Relaxed structures: P42/mnm RuO2(100) on P42/mnm TaO2(100)

5 cells of RuO2(100) on 5 of TaO2(100), with [012] along [012]; the film is strained by +4.7% and −3.0% in the plane and −2.2% along its normal. The learned potential PET-MAD placed the film on the substrate, for up to three pairs of terminations. DFT then relaxed up to 6 Å on each side of the interface, with the rest of the substrate held and the rest of the film rigid, and the same atoms of each slab alone.

The interface (110 O, 30 Ru and 25 Ta atoms), relaxed in r2SCAN+rVV10:
165
Lattice="-5.7068 4.948 0 -8.5602 -4.948 0 0 0 40.32" pbc="T T F"
O -12.837 0.385 7.348
O -9.983 0.385 7.348
O -7.13 0.385 7.348
O -4.277 0.385 7.348
O -1.423 0.385 7.348
Ta -11.409 -0.053 8.584
Ta -8.555 -0.053 8.584
Ta -5.702 -0.053 8.584
Ta -2.848 -0.053 8.584
Ta -5.702 4.895 8.584
O -9.984 -1.332 9.277
O -7.131 -1.332 9.277
O -4.277 -1.332 9.277
O -7.131 3.616 9.277
O -4.277 3.616 9.277
O -8.565 -3.665 9.935
O -11.418 1.283 9.935
O -8.565 1.283 9.935
O -5.711 1.283 9.935
O -2.858 1.283 9.935
Ta -9.988 -2.494 10.961
Ta -7.134 -2.494 10.961
Ta -9.988 2.454 10.961
Ta -7.134 2.454 10.961
Ta -4.281 2.454 10.961
O -11.418 -1.332 11.93
O -8.564 -1.332 11.93
O -5.711 -1.332 11.93
O -2.858 -1.332 11.93
O -5.711 3.616 11.93
O -7.136 -3.845 12.382
O -9.989 1.103 12.382
O -7.136 1.103 12.382
O -4.283 1.103 12.382
O -1.429 1.103 12.382
Ta -11.414 0 13.427
Ta -8.56 0 13.427
Ta -5.707 0 13.427
Ta -2.853 0 13.427
Ta 0 0 13.427
O -7.2 -1.151 14.327
O -12.852 -1.123 14.35
O -7.114 3.818 14.321
O -4.273 -1.056 14.48
O -9.938 -1.002 14.561
O -8.608 -3.512 14.741
O -2.76 1.488 14.739
O -5.67 1.473 14.751
O -11.38 1.454 14.872
O -8.648 1.468 14.888
Ta -7.089 2.322 15.848
Ta -9.934 -2.505 15.942
Ta -7.206 -2.536 15.908
Ta -4.1 2.538 15.874
Ta -4.405 -2.426 16.145
O -5.924 -1.095 16.417
O -2.647 -1.408 16.592
O -5.676 3.269 16.689
O -11.438 -1.281 16.849
O -4.192 0.985 16.965
O -7.571 -4.102 17.119
O -7.163 0.983 17.247
O -8.506 -1.704 17.341
O -9.757 0.924 17.336
O -1.48 0.999 17.269
Ta -5.53 0.027 18.037
O -4.31 -1.493 18.128
Ta -11.586 0.559 18.078
Ta -2.604 -0.296 18.414
Ta -8.572 -3.4 18.849
Ta -8.716 -0.04 18.817
O -6.219 -2.883 19.098
O -7.309 3.406 19.238
O -10.551 -0.587 19.299
O -4.173 0.648 19.349
O -6.711 -0.096 19.452
O -13.248 0.07 19.578
O -1.657 1.117 19.637
O -8.452 -1.8 19.927
O -8.808 1.367 20.011
Ru -7.083 -3.121 21.014
Ru -12.164 -1.206 21.031
Ru -3.154 0.887 21.053
Ru -8.287 3.055 21.083
Ru -7.712 -0.101 21.189
O -11.571 0.555 21.819
O -6.517 -1.446 21.905
O -7.06 1.603 21.859
O -11.045 -2.425 21.967
O -1.945 -0.363 21.978
O -5.073 3.539 22.208
O -4.579 0.561 22.266
O -9.643 2.558 22.312
O -8.439 -3.395 22.352
O -9.082 -0.419 22.421
Ru -5.093 -1.089 23.213
Ru -0.467 -0.091 23.218
Ru -10.247 0.886 23.219
Ru -5.669 1.886 23.172
Ru -9.623 -2.099 23.255
O -5.675 -2.744 24.126
O -10.802 -0.781 24.136
O -6.256 0.231 24.106
O -6.796 3.197 24.118
O -1.628 1.19 24.16
O -8.22 -1.756 24.519
O -3.67 -0.761 24.472
O -13.334 0.208 24.498
O -8.819 1.218 24.493
O -4.236 2.189 24.455
Ru -7.087 -3.071 25.425
Ru -12.23 -1.104 25.414
Ru -7.666 -0.094 25.411
Ru -3.098 0.888 25.402
Ru -8.235 2.871 25.399
O -11.093 -2.402 26.328
O -6.527 -1.412 26.328
O -1.962 -0.423 26.328
O -11.663 0.567 26.328
O -7.098 1.556 26.328
O -8.526 -3.396 26.661
O -9.097 -0.427 26.661
O -4.531 0.563 26.661
O -9.667 2.542 26.661
O -5.102 3.532 26.661
Ru -9.646 -2.07 27.589
Ru -5.081 -1.081 27.589
Ru -0.515 -0.091 27.589
Ru -10.217 0.899 27.589
Ru -5.652 1.888 27.589
O -5.643 -2.738 28.504
O -10.779 -0.759 28.504
O -6.213 0.231 28.504
O -1.648 1.22 28.504
O -6.784 3.2 28.504
O -8.211 -1.751 28.87
O -3.646 -0.761 28.87
O -13.347 0.229 28.87
O -8.782 1.218 28.87
O -4.216 2.208 28.87
Ru -7.072 -3.063 29.781
Ru -12.208 -1.084 29.781
Ru -7.642 -0.094 29.781
Ru -3.077 0.896 29.781
Ru -8.213 2.875 29.781
O -11.083 -2.396 30.724
O -6.518 -1.407 30.724
O -1.952 -0.417 30.724
O -11.654 0.572 30.724
O -7.088 1.562 30.724
O -8.466 -3.376 31.112
O -9.037 -0.407 31.112
O -4.472 0.583 31.112
O -9.608 2.562 31.112
O -5.042 3.551 31.112
Ru -9.723 -2.091 31.976
Ru -5.158 -1.102 31.976
Ru -0.592 -0.112 31.976
Ru -10.294 0.877 31.976
Ru -5.728 1.867 31.976
O -9.933 -3.674 32.986
O -5.367 -2.684 32.986
O -10.503 -0.705 32.986
O -5.938 0.285 32.986
O -6.509 3.253 32.986

The strained slab of P42/mnm RuO2(100) alone (60 O and 30 Ru atoms), relaxed in r2SCAN+rVV10:
90
Lattice="-5.7068 4.948 0 -8.5602 -4.948 0 0 0 26.88" pbc="T T F"
O -7.95 -1.781 6.964
O -3.385 -0.791 6.965
O -13.086 0.198 6.965
O -8.521 1.188 6.965
O -3.955 2.177 6.964
Ru -7.159 -3.163 7.973
Ru -12.295 -1.185 7.973
Ru -7.729 -0.195 7.973
Ru -3.164 0.795 7.973
Ru -8.3 2.774 7.973
O -11.025 -2.465 8.821
O -6.459 -1.475 8.821
O -1.894 -0.486 8.821
O -11.596 0.504 8.821
O -7.03 1.493 8.821
O -8.508 -3.468 9.238
O -9.079 -0.499 9.238
O -4.514 0.491 9.238
O -9.65 2.47 9.238
O -5.085 3.459 9.238
Ru -9.652 -2.158 10.159
Ru -5.086 -1.168 10.158
Ru -0.521 -0.179 10.158
Ru -10.223 0.811 10.158
Ru -5.658 1.8 10.158
O -5.663 -2.828 11.069
O -10.8 -0.849 11.068
O -6.234 0.14 11.069
O -1.669 1.13 11.069
O -6.804 3.109 11.069
O -8.233 -1.843 11.436
O -3.669 -0.853 11.436
O -13.37 0.136 11.436
O -8.805 1.126 11.436
O -4.239 2.116 11.435
Ru -7.1 -3.154 12.355
Ru -12.236 -1.175 12.355
Ru -7.67 -0.185 12.355
Ru -3.105 0.804 12.355
Ru -8.241 2.784 12.355
O -11.101 -2.484 13.271
O -6.536 -1.494 13.271
O -1.971 -0.505 13.271
O -11.672 0.485 13.271
O -7.107 1.474 13.271
O -8.535 -3.478 13.604
O -9.105 -0.509 13.604
O -4.54 0.481 13.604
O -9.676 2.46 13.604
O -5.111 3.45 13.604
Ru -9.655 -2.152 14.532
Ru -5.09 -1.163 14.532
Ru -0.524 -0.173 14.532
Ru -10.226 0.816 14.532
Ru -5.66 1.806 14.532
O -5.651 -2.82 15.447
O -10.787 -0.841 15.447
O -6.222 0.149 15.447
O -1.656 1.138 15.447
O -6.793 3.118 15.447
O -8.22 -1.833 15.813
O -3.654 -0.843 15.813
O -13.356 0.147 15.813
O -8.79 1.136 15.813
O -4.225 2.126 15.813
Ru -7.08 -3.145 16.724
Ru -12.216 -1.166 16.724
Ru -7.651 -0.176 16.724
Ru -3.086 0.814 16.724
Ru -8.222 2.793 16.724
O -11.092 -2.479 17.667
O -6.526 -1.489 17.667
O -1.961 -0.499 17.667
O -11.663 0.49 17.667
O -7.097 1.48 17.667
O -8.475 -3.458 18.055
O -9.046 -0.489 18.055
O -4.481 0.501 18.055
O -9.617 2.48 18.055
O -5.051 3.469 18.055
Ru -9.732 -2.174 18.919
Ru -5.166 -1.184 18.919
Ru -0.601 -0.194 18.919
Ru -10.302 0.795 18.919
Ru -5.737 1.785 18.919
O -5.376 -2.766 19.929
O -10.512 -0.787 19.929
O -5.947 0.203 19.929
O -1.381 1.192 19.929
O -6.517 3.171 19.929
